Relaxed structures from a DFT study of an adlayer of NO on Mo(111)

They can include metastable forms and reference structures, such as a clean host or a free molecule. Learned potentials proposed many of the starting structures, and made any amorphous part.

A slab (Mo84N7O7), relaxed in rev-vdW-DF2 with the first 42 atoms held:
98
Lattice="11.7814 0 0 -5.8907 10.203 0 0 0 27.5" pbc="T T F"
Mo 9.257 0.486 6
Mo 1.683 1.943 6
Mo 5.891 3.401 6
Mo -1.683 4.859 6
Mo 2.525 6.316 6
Mo 6.732 7.774 6
Mo -0.841 9.231 6
Mo 6.732 0.972 6.909
Mo -0.841 2.429 6.909
Mo 3.366 3.887 6.909
Mo 7.574 5.344 6.909
Mo 0 6.802 6.909
Mo 4.208 8.26 6.909
Mo -3.366 9.717 6.909
Mo 0 0 7.818
Mo 4.208 1.458 7.818
Mo 8.415 2.915 7.818
Mo 0.842 4.373 7.818
Mo 5.049 5.83 7.818
Mo -2.525 7.288 7.818
Mo 1.683 8.745 7.818
Mo 9.257 0.486 8.727
Mo 1.683 1.943 8.727
Mo 5.891 3.401 8.727
Mo -1.683 4.859 8.727
Mo 2.525 6.316 8.727
Mo 6.732 7.774 8.727
Mo -0.841 9.231 8.727
Mo 6.732 0.972 9.636
Mo -0.841 2.429 9.636
Mo 3.366 3.887 9.636
Mo 7.574 5.344 9.636
Mo 0 6.802 9.636
Mo 4.208 8.26 9.636
Mo -3.366 9.717 9.636
Mo 0 0 10.545
Mo 4.208 1.458 10.545
Mo 8.415 2.915 10.545
Mo 0.842 4.373 10.545
Mo 5.049 5.83 10.545
Mo -2.525 7.288 10.545
Mo 1.683 8.745 10.545
Mo 9.257 0.476 11.49
Mo 1.663 1.948 11.465
Mo 5.878 3.397 11.477
Mo -1.696 4.871 11.455
Mo 2.532 6.332 11.476
Mo 6.718 7.778 11.471
Mo -0.845 9.231 11.476
Mo -0.855 2.404 12.316
Mo -3.374 9.716 12.333
Mo 6.744 0.978 12.386
Mo 3.377 3.91 12.378
Mo 7.574 5.307 12.357
Mo 0.028 6.81 12.383
Mo 4.213 8.267 12.405
Mo 4.115 1.44 13.299
Mo 8.382 2.911 13.312
Mo 0.818 4.385 13.274
Mo 5.04 5.826 13.327
Mo -2.569 7.304 13.323
Mo 1.689 8.743 13.339
Mo 11.724 0.027 13.355
Mo -1.641 4.753 14.072
Mo 6.769 7.66 14.11
Mo 1.671 1.986 14.153
Mo -0.837 9.262 14.168
Mo 9.26 0.497 14.309
Mo 5.922 3.414 14.25
Mo 2.561 6.369 14.27
Mo 6.558 0.96 14.991
Mo 3.246 3.873 14.989
Mo -0.182 6.84 15.01
Mo -0.842 2.53 15.059
Mo 7.673 5.444 15.087
Mo 4.327 8.362 15.145
Mo -3.509 9.764 15.06
N -2.177 6.274 15.288
N 6.243 9.236 15.252
Mo 8.366 2.84 15.95
Mo 4.274 1.528 16.019
Mo 0.956 4.483 16.004
Mo 5.072 5.739 15.954
Mo 1.833 8.748 15.969
N 1.531 6.743 16.12
N 8.214 0.795 16.183
N 4.923 3.735 16.194
Mo -2.329 7.977 16.232
Mo 0.144 0.683 16.256
O 8.045 4.432 16.817
O 4.781 7.357 16.815
N 0.123 2.921 16.869
N -2.494 10.176 16.851
O 4.947 2.901 17.322
O 1.504 5.928 17.283
O 2.353 10.125 17.295
O 0.612 1.903 17.697
O -1.957 9.146 17.703

A slab (Mo84N7O7), relaxed in rev-vdW-DF2 with the first 42 atoms held:
98
Lattice="11.7814 0 0 -5.8907 10.203 0 0 0 27.5" pbc="T T F"
Mo 9.257 0.486 6
Mo 1.683 1.943 6
Mo 5.891 3.401 6
Mo -1.683 4.859 6
Mo 2.525 6.316 6
Mo 6.732 7.774 6
Mo -0.841 9.231 6
Mo 6.732 0.972 6.909
Mo -0.841 2.429 6.909
Mo 3.366 3.887 6.909
Mo 7.574 5.344 6.909
Mo 0 6.802 6.909
Mo 4.208 8.26 6.909
Mo -3.366 9.717 6.909
Mo 0 0 7.818
Mo 4.208 1.458 7.818
Mo 8.415 2.915 7.818
Mo 0.842 4.373 7.818
Mo 5.049 5.83 7.818
Mo -2.525 7.288 7.818
Mo 1.683 8.745 7.818
Mo 9.257 0.486 8.727
Mo 1.683 1.943 8.727
Mo 5.891 3.401 8.727
Mo -1.683 4.859 8.727
Mo 2.525 6.316 8.727
Mo 6.732 7.774 8.727
Mo -0.841 9.231 8.727
Mo 6.732 0.972 9.636
Mo -0.841 2.429 9.636
Mo 3.366 3.887 9.636
Mo 7.574 5.344 9.636
Mo 0 6.802 9.636
Mo 4.208 8.26 9.636
Mo -3.366 9.717 9.636
Mo 0 0 10.545
Mo 4.208 1.458 10.545
Mo 8.415 2.915 10.545
Mo 0.842 4.373 10.545
Mo 5.049 5.83 10.545
Mo -2.525 7.288 10.545
Mo 1.683 8.745 10.545
Mo 9.228 0.481 11.465
Mo 1.678 1.94 11.47
Mo 5.89 3.411 11.462
Mo -1.688 4.87 11.468
Mo 2.519 6.322 11.468
Mo 6.738 7.777 11.47
Mo -0.84 9.237 11.483
Mo 6.713 0.981 12.337
Mo -0.839 2.443 12.378
Mo 3.382 3.837 12.35
Mo 7.598 5.371 12.375
Mo -0.004 6.797 12.405
Mo 4.23 8.244 12.379
Mo -3.365 9.709 12.386
Mo 4.205 1.465 13.325
Mo 8.362 2.942 13.29
Mo 0.789 4.359 13.303
Mo 5.081 5.829 13.301
Mo -2.5 7.316 13.321
Mo 1.595 8.762 13.333
Mo 5.823 10.201 13.271
Mo 2.618 6.168 14.093
Mo 9.274 0.473 14.174
Mo 5.932 3.462 14.235
Mo 1.699 1.912 14.26
Mo -1.637 4.877 14.303
Mo 6.75 7.784 14.29
Mo -0.842 9.268 14.307
Mo 6.769 1.044 15.019
Mo -1.018 2.377 14.999
Mo 3.3 3.886 14.991
Mo 7.655 5.467 15.027
Mo 3.966 8.278 15.003
Mo -3.491 9.75 14.975
Mo 0.123 6.873 15.168
N 2.007 7.713 15.227
Mo 0.858 4.181 15.936
Mo 5.195 5.882 15.872
Mo 4.36 1.475 15.975
Mo 8.449 2.891 15.962
Mo -2.282 7.426 16.042
Mo -5.761 10.127 16.003
N 0.621 2.121 16.197
N 4.933 3.847 16.179
N -2.366 5.451 16.222
N 5.602 7.952 16.162
N -1.868 9.691 16.204
Mo 1.685 9.329 16.257
O 0.596 5.825 16.782
N 7.753 1.321 16.872
O 8.301 4.723 16.91
O 4.918 2.901 17.232
O 0.727 1.331 17.338
O 5.981 8.591 17.34
O -1.79 8.829 17.333
O 8.12 0.298 17.726

A slab (Mo84N7O7), relaxed in rev-vdW-DF2 with the first 42 atoms held:
98
Lattice="11.7814 0 0 -5.8907 10.203 0 0 0 27.5" pbc="T T F"
Mo 9.257 0.486 6
Mo 1.683 1.943 6
Mo 5.891 3.401 6
Mo -1.683 4.859 6
Mo 2.525 6.316 6
Mo 6.732 7.774 6
Mo -0.841 9.231 6
Mo 6.732 0.972 6.909
Mo -0.841 2.429 6.909
Mo 3.366 3.887 6.909
Mo 7.574 5.344 6.909
Mo 0 6.802 6.909
Mo 4.208 8.26 6.909
Mo -3.366 9.717 6.909
Mo 0 0 7.818
Mo 4.208 1.458 7.818
Mo 8.415 2.915 7.818
Mo 0.842 4.373 7.818
Mo 5.049 5.83 7.818
Mo -2.525 7.288 7.818
Mo 1.683 8.745 7.818
Mo 9.257 0.486 8.727
Mo 1.683 1.943 8.727
Mo 5.891 3.401 8.727
Mo -1.683 4.859 8.727
Mo 2.525 6.316 8.727
Mo 6.732 7.774 8.727
Mo -0.841 9.231 8.727
Mo 6.732 0.972 9.636
Mo -0.841 2.429 9.636
Mo 3.366 3.887 9.636
Mo 7.574 5.344 9.636
Mo 0 6.802 9.636
Mo 4.208 8.26 9.636
Mo -3.366 9.717 9.636
Mo 0 0 10.545
Mo 4.208 1.458 10.545
Mo 8.415 2.915 10.545
Mo 0.842 4.373 10.545
Mo 5.049 5.83 10.545
Mo -2.525 7.288 10.545
Mo 1.683 8.745 10.545
Mo 9.238 0.473 11.48
Mo 1.678 1.933 11.464
Mo 5.888 3.42 11.463
Mo -1.697 4.869 11.469
Mo 2.523 6.322 11.468
Mo 6.749 7.782 11.495
Mo -0.86 9.234 11.476
Mo 6.716 1.005 12.331
Mo -0.837 2.389 12.349
Mo 3.387 3.854 12.35
Mo 7.588 5.377 12.402
Mo 0.002 6.802 12.368
Mo 4.225 8.246 12.408
Mo -3.387 9.726 12.355
Mo 4.182 1.474 13.316
Mo 8.349 2.93 13.296
Mo 0.821 4.35 13.274
Mo 5.094 5.839 13.318
Mo 1.566 8.761 13.322
Mo 5.853 10.191 13.324
Mo -2.513 7.33 13.372
Mo -1.6 4.75 14.103
Mo 2.586 6.178 14.095
Mo 9.238 0.469 14.178
Mo 1.681 1.94 14.24
Mo -0.856 9.314 14.181
Mo 5.923 3.49 14.252
Mo 6.717 7.809 14.335
Mo 6.671 1.024 15.027
Mo -1.024 2.374 14.991
Mo 3.306 3.917 14.978
Mo 3.914 8.288 15.041
Mo 7.75 5.497 15.148
Mo -0.037 6.936 15.101
Mo -3.353 9.799 15.059
N 1.916 7.676 15.24
N -2.085 6.315 15.258
Mo 0.816 4.238 15.919
Mo 4.297 1.564 16.044
Mo 8.373 2.876 16.003
Mo 5.232 5.886 15.97
Mo -5.809 10.173 15.957
N 5.617 8.153 16.125
N 0.606 2.221 16.198
N 4.95 3.893 16.174
Mo -2.376 7.939 16.269
Mo 1.608 9.296 16.251
O 0.432 5.831 16.75
O 8.075 4.544 16.835
N 7.663 1.256 16.852
N -2.346 10.174 16.861
O 0.648 1.325 17.288
O 4.894 3.027 17.278
O 5.645 7.282 17.287
O 7.993 0.234 17.747
O -1.805 9.144 17.676

A slab (Mo84N7O7), relaxed in rev-vdW-DF2 with the first 42 atoms held:
98
Lattice="11.7814 0 0 -5.8907 10.203 0 0 0 27.5" pbc="T T F"
Mo 9.257 0.486 6
Mo 1.683 1.943 6
Mo 5.891 3.401 6
Mo -1.683 4.859 6
Mo 2.525 6.316 6
Mo 6.732 7.774 6
Mo -0.841 9.231 6
Mo 6.732 0.972 6.909
Mo -0.841 2.429 6.909
Mo 3.366 3.887 6.909
Mo 7.574 5.344 6.909
Mo 0 6.802 6.909
Mo 4.208 8.26 6.909
Mo -3.366 9.717 6.909
Mo 0 0 7.818
Mo 4.208 1.458 7.818
Mo 8.415 2.915 7.818
Mo 0.842 4.373 7.818
Mo 5.049 5.83 7.818
Mo -2.525 7.288 7.818
Mo 1.683 8.745 7.818
Mo 9.257 0.486 8.727
Mo 1.683 1.943 8.727
Mo 5.891 3.401 8.727
Mo -1.683 4.859 8.727
Mo 2.525 6.316 8.727
Mo 6.732 7.774 8.727
Mo -0.841 9.231 8.727
Mo 6.732 0.972 9.636
Mo -0.841 2.429 9.636
Mo 3.366 3.887 9.636
Mo 7.574 5.344 9.636
Mo 0 6.802 9.636
Mo 4.208 8.26 9.636
Mo -3.366 9.717 9.636
Mo 0 0 10.545
Mo 4.208 1.458 10.545
Mo 8.415 2.915 10.545
Mo 0.842 4.373 10.545
Mo 5.049 5.83 10.545
Mo -2.525 7.288 10.545
Mo 1.683 8.745 10.545
Mo 9.258 0.497 11.475
Mo 1.672 1.949 11.467
Mo 5.901 3.4 11.466
Mo -1.683 4.857 11.483
Mo 2.5 6.318 11.466
Mo 6.733 7.77 11.471
Mo -0.85 9.236 11.456
Mo -0.027 6.814 12.34
Mo 6.749 0.971 12.39
Mo -0.835 2.426 12.395
Mo 3.381 3.878 12.37
Mo 7.581 5.331 12.382
Mo 4.211 8.277 12.37
Mo -3.347 9.68 12.355
Mo 4.215 1.466 13.278
Mo 8.429 2.916 13.339
Mo 0.77 4.402 13.343
Mo 4.992 5.825 13.266
Mo -2.551 7.29 13.336
Mo 1.633 8.76 13.295
Mo 5.872 10.187 13.315
Mo 1.767 1.792 14.117
Mo 2.529 6.34 14.174
Mo 6.748 7.757 14.242
Mo 9.321 0.511 14.27
Mo 5.907 3.419 14.266
Mo -1.67 4.84 14.295
Mo -0.828 9.223 14.279
Mo 6.701 1.009 14.998
Mo 3.146 3.952 14.988
Mo 7.451 5.346 14.981
Mo 0.003 6.871 15.045
Mo 4.067 8.213 14.985
Mo -3.349 9.759 15.05
Mo -0.7 2.51 15.125
N 1.197 3.363 15.252
Mo 4.356 1.633 15.864
Mo -2.486 7.18 15.899
Mo 5.882 10.041 15.944
Mo 8.623 2.905 15.986
Mo 5.193 5.8 16.001
Mo 1.803 8.808 16.033
N 8.354 0.897 16.181
N 4.782 3.664 16.19
N -2.705 5.155 16.181
N 5.715 7.996 16.21
N -1.563 9.817 16.193
Mo 0.925 5.009 16.268
O -0.299 1.462 16.793
N 0.941 7.254 16.877
O -2.529 8.992 16.908
O 8.306 0.039 17.298
O 9.147 4.289 17.305
O 5.824 7.196 17.337
O 5.141 4.312 17.372
O 1.435 6.21 17.698

A slab (Mo84N7O7), relaxed in rev-vdW-DF2 with the first 42 atoms held:
98
Lattice="11.7814 0 0 -5.8907 10.203 0 0 0 27.5" pbc="T T F"
Mo 9.257 0.486 6
Mo 1.683 1.943 6
Mo 5.891 3.401 6
Mo -1.683 4.859 6
Mo 2.525 6.316 6
Mo 6.732 7.774 6
Mo -0.841 9.231 6
Mo 6.732 0.972 6.909
Mo -0.841 2.429 6.909
Mo 3.366 3.887 6.909
Mo 7.574 5.344 6.909
Mo 0 6.802 6.909
Mo 4.208 8.26 6.909
Mo -3.366 9.717 6.909
Mo 0 0 7.818
Mo 4.208 1.458 7.818
Mo 8.415 2.915 7.818
Mo 0.842 4.373 7.818
Mo 5.049 5.83 7.818
Mo -2.525 7.288 7.818
Mo 1.683 8.745 7.818
Mo 9.257 0.486 8.727
Mo 1.683 1.943 8.727
Mo 5.891 3.401 8.727
Mo -1.683 4.859 8.727
Mo 2.525 6.316 8.727
Mo 6.732 7.774 8.727
Mo -0.841 9.231 8.727
Mo 6.732 0.972 9.636
Mo -0.841 2.429 9.636
Mo 3.366 3.887 9.636
Mo 7.574 5.344 9.636
Mo 0 6.802 9.636
Mo 4.208 8.26 9.636
Mo -3.366 9.717 9.636
Mo 0 0 10.545
Mo 4.208 1.458 10.545
Mo 8.415 2.915 10.545
Mo 0.842 4.373 10.545
Mo 5.049 5.83 10.545
Mo -2.525 7.288 10.545
Mo 1.683 8.745 10.545
Mo 9.251 0.473 11.476
Mo 1.677 1.945 11.466
Mo 5.887 3.41 11.475
Mo -1.698 4.86 11.468
Mo 2.534 6.319 11.473
Mo 6.734 7.775 11.482
Mo -0.862 9.226 11.471
Mo -0.838 2.378 12.348
Mo -3.383 9.729 12.341
Mo 6.738 0.982 12.364
Mo 3.382 3.895 12.382
Mo 7.574 5.351 12.394
Mo 0.019 6.786 12.375
Mo 4.22 8.247 12.391
Mo 11.768 0.002 13.331
Mo 4.155 1.474 13.291
Mo 8.364 2.905 13.306
Mo 0.841 4.358 13.279
Mo 5.072 5.837 13.341
Mo -2.605 7.315 13.338
Mo 1.626 8.733 13.3
Mo -1.601 4.715 14.1
Mo 1.689 1.966 14.239
Mo 5.936 3.431 14.25
Mo -0.833 9.242 14.162
Mo 9.278 0.452 14.268
Mo 2.541 6.316 14.275
Mo 6.75 7.813 14.295
Mo 6.584 0.934 14.975
Mo -0.919 2.425 14.993
Mo 3.345 3.915 14.977
Mo -0.207 6.816 14.983
Mo 4.115 8.268 14.978
Mo -3.327 9.801 15.045
Mo 7.693 5.436 15.124
N -2.185 6.264 15.252
Mo 1.795 8.69 15.949
Mo 4.346 1.517 16.041
Mo 8.41 2.761 15.953
Mo 1.004 4.388 15.951
Mo 5.281 5.842 16.003
Mo -5.735 10.175 15.992
N 1.45 6.649 16.125
N 8.195 0.73 16.206
N 0.656 2.405 16.226
N 4.962 3.865 16.195
N 5.739 8.169 16.178
Mo -2.406 7.92 16.252
O 8.118 4.388 16.788
N -2.341 10.151 16.873
O 0.689 1.419 17.231
O 4.941 2.983 17.284
O 1.441 5.775 17.285
O 5.757 7.277 17.283
O 2.335 10.051 17.306
O -1.826 9.099 17.669

A slab (Mo84N7O7), relaxed in rev-vdW-DF2 with the first 42 atoms held:
98
Lattice="11.7814 0 0 -5.8907 10.203 0 0 0 27.5" pbc="T T F"
Mo 9.257 0.486 6
Mo 1.683 1.943 6
Mo 5.891 3.401 6
Mo -1.683 4.859 6
Mo 2.525 6.316 6
Mo 6.732 7.774 6
Mo -0.841 9.231 6
Mo 6.732 0.972 6.909
Mo -0.841 2.429 6.909
Mo 3.366 3.887 6.909
Mo 7.574 5.344 6.909
Mo 0 6.802 6.909
Mo 4.208 8.26 6.909
Mo -3.366 9.717 6.909
Mo 0 0 7.818
Mo 4.208 1.458 7.818
Mo 8.415 2.915 7.818
Mo 0.842 4.373 7.818
Mo 5.049 5.83 7.818
Mo -2.525 7.288 7.818
Mo 1.683 8.745 7.818
Mo 9.257 0.486 8.727
Mo 1.683 1.943 8.727
Mo 5.891 3.401 8.727
Mo -1.683 4.859 8.727
Mo 2.525 6.316 8.727
Mo 6.732 7.774 8.727
Mo -0.841 9.231 8.727
Mo 6.732 0.972 9.636
Mo -0.841 2.429 9.636
Mo 3.366 3.887 9.636
Mo 7.574 5.344 9.636
Mo 0 6.802 9.636
Mo 4.208 8.26 9.636
Mo -3.366 9.717 9.636
Mo 0 0 10.545
Mo 4.208 1.458 10.545
Mo 8.415 2.915 10.545
Mo 0.842 4.373 10.545
Mo 5.049 5.83 10.545
Mo -2.525 7.288 10.545
Mo 1.683 8.745 10.545
Mo 9.24 0.487 11.473
Mo 1.675 1.934 11.471
Mo 5.887 3.405 11.458
Mo -1.69 4.867 11.469
Mo 2.515 6.318 11.469
Mo 6.739 7.778 11.47
Mo -0.838 9.24 11.477
Mo 6.721 0.983 12.342
Mo 3.375 3.835 12.347
Mo -0.835 2.453 12.383
Mo 7.595 5.365 12.379
Mo -0.01 6.795 12.391
Mo 4.231 8.242 12.374
Mo -3.358 9.708 12.389
Mo 4.204 1.472 13.327
Mo 8.363 2.949 13.3
Mo 0.782 4.375 13.319
Mo 5.073 5.811 13.274
Mo -2.508 7.312 13.316
Mo 1.594 8.765 13.321
Mo 5.839 10.183 13.307
Mo 2.607 6.16 14.094
Mo 9.282 0.486 14.165
Mo 5.906 3.462 14.245
Mo 1.702 1.931 14.257
Mo -1.642 4.885 14.309
Mo 6.75 7.741 14.3
Mo -0.827 9.28 14.292
Mo 6.783 1.04 15.024
Mo -0.982 2.405 15.012
Mo 3.265 3.876 14.998
Mo 7.645 5.451 15.037
Mo 3.96 8.275 14.988
Mo -3.453 9.726 14.971
Mo 0.101 6.899 15.098
N 1.998 7.702 15.231
Mo 5.169 5.848 15.914
Mo -5.809 10.094 15.872
Mo 4.362 1.455 15.973
Mo 8.477 2.882 15.969
Mo -2.277 7.418 16.032
Mo 0.89 4.171 16.108
N 5.622 8.042 16.129
N 0.608 1.858 16.178
N 4.908 3.823 16.179
N -2.374 5.447 16.227
Mo 1.746 9.342 16.246
N -1.83 9.671 16.193
O 0.575 5.849 16.757
N 7.757 1.33 16.883
O 8.317 4.713 16.916
O 4.913 2.866 17.233
O 1.027 2.605 17.302
O 5.638 7.206 17.291
O -1.755 8.816 17.325
O 8.148 0.3 17.729

A slab (Mo84N8O8), relaxed in rev-vdW-DF2 with the first 42 atoms held:
100
Lattice="11.7814 0 0 -5.8907 10.203 0 0 0 27.5" pbc="T T F"
Mo 9.257 0.486 6
Mo 1.683 1.943 6
Mo 5.891 3.401 6
Mo -1.683 4.859 6
Mo 2.525 6.316 6
Mo 6.732 7.774 6
Mo -0.841 9.231 6
Mo 6.732 0.972 6.909
Mo -0.841 2.429 6.909
Mo 3.366 3.887 6.909
Mo 7.574 5.344 6.909
Mo 0 6.802 6.909
Mo 4.208 8.26 6.909
Mo -3.366 9.717 6.909
Mo 0 0 7.818
Mo 4.208 1.458 7.818
Mo 8.415 2.915 7.818
Mo 0.842 4.373 7.818
Mo 5.049 5.83 7.818
Mo -2.525 7.288 7.818
Mo 1.683 8.745 7.818
Mo 9.257 0.486 8.727
Mo 1.683 1.943 8.727
Mo 5.891 3.401 8.727
Mo -1.683 4.859 8.727
Mo 2.525 6.316 8.727
Mo 6.732 7.774 8.727
Mo -0.841 9.231 8.727
Mo 6.732 0.972 9.636
Mo -0.841 2.429 9.636
Mo 3.366 3.887 9.636
Mo 7.574 5.344 9.636
Mo 0 6.802 9.636
Mo 4.208 8.26 9.636
Mo -3.366 9.717 9.636
Mo 0 0 10.545
Mo 4.208 1.458 10.545
Mo 8.415 2.915 10.545
Mo 0.842 4.373 10.545
Mo 5.049 5.83 10.545
Mo -2.525 7.288 10.545
Mo 1.683 8.745 10.545
Mo 5.878 3.399 11.446
Mo 9.239 0.485 11.453
Mo 1.701 1.957 11.483
Mo -1.673 4.862 11.469
Mo 2.506 6.308 11.482
Mo 6.731 7.771 11.455
Mo -0.85 9.21 11.478
Mo 6.713 0.947 12.316
Mo 4.183 8.255 12.328
Mo -0.818 2.448 12.366
Mo 3.39 3.904 12.397
Mo 7.585 5.323 12.374
Mo 0.015 6.783 12.393
Mo -3.364 9.71 12.377
Mo 11.75 0.017 13.253
Mo 4.195 1.463 13.341
Mo 8.398 2.929 13.263
Mo 0.881 4.358 13.341
Mo 5.023 5.861 13.252
Mo -2.574 7.226 13.32
Mo 1.639 8.728 13.337
Mo 9.273 0.522 14.107
Mo 5.983 3.287 14.145
Mo 1.763 1.922 14.242
Mo 6.722 7.72 14.174
Mo -1.657 4.862 14.289
Mo -0.828 9.179 14.258
Mo 2.621 6.333 14.364
Mo 6.762 0.993 15.006
Mo -0.912 2.412 14.964
Mo 0.009 6.714 15.049
Mo 4.16 8.436 15.009
Mo -3.509 9.612 14.993
Mo 3.613 3.961 15.153
Mo 7.291 5.339 15.187
Mo 1.033 4.198 15.934
N 5.514 4.404 15.869
Mo -2.403 7.192 15.942
Mo 1.768 8.887 15.943
Mo 0.113 0.044 15.979
Mo 4.156 1.177 15.956
Mo 8.661 2.959 15.993
Mo 5.111 6.348 16.129
N 0.708 2.215 16.217
N -2.706 5.071 16.16
N 1.602 6.151 16.221
N -1.85 9.354 16.234
N 7.941 0.563 16.556
N 5.129 8.662 16.796
N 3.511 2.627 16.925
O 0.981 7.23 16.927
O 6.265 4.641 17.022
O 2.852 3.763 17.151
O 0.69 1.398 17.349
O -1.797 8.454 17.331
O 8.613 1.371 17.361
O 9.233 4.359 17.356
O 5.465 7.624 17.606

A slab (Mo84N8O8), relaxed in rev-vdW-DF2 with the first 42 atoms held:
100
Lattice="11.7814 0 0 -5.8907 10.203 0 0 0 27.5" pbc="T T F"
Mo 9.257 0.486 6
Mo 1.683 1.943 6
Mo 5.891 3.401 6
Mo -1.683 4.859 6
Mo 2.525 6.316 6
Mo 6.732 7.774 6
Mo -0.841 9.231 6
Mo 6.732 0.972 6.909
Mo -0.841 2.429 6.909
Mo 3.366 3.887 6.909
Mo 7.574 5.344 6.909
Mo 0 6.802 6.909
Mo 4.208 8.26 6.909
Mo -3.366 9.717 6.909
Mo 0 0 7.818
Mo 4.208 1.458 7.818
Mo 8.415 2.915 7.818
Mo 0.842 4.373 7.818
Mo 5.049 5.83 7.818
Mo -2.525 7.288 7.818
Mo 1.683 8.745 7.818
Mo 9.257 0.486 8.727
Mo 1.683 1.943 8.727
Mo 5.891 3.401 8.727
Mo -1.683 4.859 8.727
Mo 2.525 6.316 8.727
Mo 6.732 7.774 8.727
Mo -0.841 9.231 8.727
Mo 6.732 0.972 9.636
Mo -0.841 2.429 9.636
Mo 3.366 3.887 9.636
Mo 7.574 5.344 9.636
Mo 0 6.802 9.636
Mo 4.208 8.26 9.636
Mo -3.366 9.717 9.636
Mo 0 0 10.545
Mo 4.208 1.458 10.545
Mo 8.415 2.915 10.545
Mo 0.842 4.373 10.545
Mo 5.049 5.83 10.545
Mo -2.525 7.288 10.545
Mo 1.683 8.745 10.545
Mo 1.679 1.933 11.448
Mo 9.236 0.48 11.482
Mo 5.892 3.416 11.465
Mo -1.704 4.864 11.47
Mo 2.522 6.319 11.473
Mo 6.749 7.779 11.49
Mo -0.851 9.231 11.474
Mo 6.724 1.012 12.323
Mo -0.82 2.392 12.305
Mo 3.38 3.852 12.355
Mo 7.582 5.374 12.396
Mo 0.004 6.798 12.367
Mo 4.227 8.253 12.413
Mo -3.382 9.727 12.353
Mo 4.197 1.464 13.304
Mo 0.808 4.339 13.281
Mo 5.078 5.84 13.316
Mo 1.575 8.765 13.325
Mo 5.864 10.196 13.3
Mo 8.36 2.93 13.36
Mo -2.499 7.329 13.369
Mo -1.595 4.75 14.084
Mo 2.568 6.181 14.096
Mo 9.231 0.492 14.188
Mo 5.878 3.489 14.224
Mo -0.826 9.309 14.176
Mo 1.697 1.941 14.252
Mo 6.706 7.786 14.326
Mo 6.688 1.04 15.024
Mo -0.972 2.341 15.002
Mo 3.269 3.927 14.973
Mo -3.32 9.76 15.04
Mo 7.726 5.516 15.09
Mo -0.001 6.92 15.121
Mo 3.915 8.295 15.054
N 1.925 7.698 15.242
N -2.1 6.274 15.28
Mo -5.772 10.182 15.93
Mo 4.298 1.559 16.026
Mo 0.714 4.239 16.018
Mo 5.233 5.886 15.997
N 0.777 2.126 16.133
N 5.626 8.176 16.13
N 4.912 3.911 16.158
Mo 8.333 2.943 16.322
Mo -2.346 7.918 16.268
Mo 1.625 9.339 16.257
N -1.607 2.999 16.828
O 0.455 5.935 16.767
N -2.293 10.149 16.841
O 7.657 4.577 16.88
N 7.428 1.329 16.959
O 0.802 1.279 17.259
O 4.814 3.06 17.261
O 5.664 7.287 17.283
O -0.812 3.742 17.522
O -1.722 9.137 17.643
O 7.806 0.265 17.81

A slab (Mo84N8O8), relaxed in rev-vdW-DF2 with the first 42 atoms held:
100
Lattice="11.7814 0 0 -5.8907 10.203 0 0 0 27.5" pbc="T T F"
Mo 9.257 0.486 6
Mo 1.683 1.943 6
Mo 5.891 3.401 6
Mo -1.683 4.859 6
Mo 2.525 6.316 6
Mo 6.732 7.774 6
Mo -0.841 9.231 6
Mo 6.732 0.972 6.909
Mo -0.841 2.429 6.909
Mo 3.366 3.887 6.909
Mo 7.574 5.344 6.909
Mo 0 6.802 6.909
Mo 4.208 8.26 6.909
Mo -3.366 9.717 6.909
Mo 0 0 7.818
Mo 4.208 1.458 7.818
Mo 8.415 2.915 7.818
Mo 0.842 4.373 7.818
Mo 5.049 5.83 7.818
Mo -2.525 7.288 7.818
Mo 1.683 8.745 7.818
Mo 9.257 0.486 8.727
Mo 1.683 1.943 8.727
Mo 5.891 3.401 8.727
Mo -1.683 4.859 8.727
Mo 2.525 6.316 8.727
Mo 6.732 7.774 8.727
Mo -0.841 9.231 8.727
Mo 6.732 0.972 9.636
Mo -0.841 2.429 9.636
Mo 3.366 3.887 9.636
Mo 7.574 5.344 9.636
Mo 0 6.802 9.636
Mo 4.208 8.26 9.636
Mo -3.366 9.717 9.636
Mo 0 0 10.545
Mo 4.208 1.458 10.545
Mo 8.415 2.915 10.545
Mo 0.842 4.373 10.545
Mo 5.049 5.83 10.545
Mo -2.525 7.288 10.545
Mo 1.683 8.745 10.545
Mo 5.882 3.405 11.441
Mo 9.248 0.484 11.452
Mo 1.697 1.956 11.474
Mo -1.678 4.867 11.471
Mo 2.513 6.311 11.488
Mo 6.733 7.767 11.473
Mo -0.853 9.206 11.469
Mo 6.717 0.947 12.304
Mo -0.812 2.455 12.366
Mo 3.392 3.904 12.388
Mo 7.573 5.337 12.397
Mo 0.017 6.778 12.386
Mo 4.191 8.245 12.38
Mo -3.368 9.699 12.369
Mo 11.764 0.01 13.26
Mo 4.2 1.45 13.314
Mo 8.396 2.937 13.258
Mo 0.882 4.356 13.338
Mo 5.033 5.867 13.281
Mo -2.573 7.229 13.335
Mo 1.61 8.739 13.32
Mo 9.268 0.547 14.109
Mo 5.973 3.264 14.128
Mo 1.79 1.934 14.231
Mo -0.817 9.19 14.226
Mo -1.653 4.861 14.284
Mo 6.746 7.736 14.311
Mo 2.613 6.307 14.373
Mo 6.777 0.992 15.003
Mo -0.929 2.422 14.967
Mo -0.009 6.723 15.04
Mo 4.037 8.459 14.989
Mo -3.411 9.627 14.962
Mo 3.599 3.955 15.123
Mo 7.299 5.291 15.202
N 5.513 4.364 15.837
Mo 0.184 0.054 15.898
Mo 1.018 4.193 15.925
Mo 4.186 1.224 15.958
Mo 8.67 2.948 16.004
Mo -2.403 7.162 15.961
Mo 1.775 8.884 15.97
Mo 5.111 6.294 16.141
N 0.733 2.166 16.164
N -2.701 5.068 16.166
N 1.572 6.151 16.21
N 5.636 8.32 16.302
N -1.818 9.43 16.263
N 7.9 0.564 16.592
N 3.52 2.652 16.942
O 0.969 7.226 16.935
O 6.211 4.569 17.03
O 2.852 3.791 17.131
O 0.763 1.337 17.308
O -1.813 8.488 17.301
O 8.574 1.377 17.389
O 9.243 4.366 17.365
O 5.631 7.608 17.515
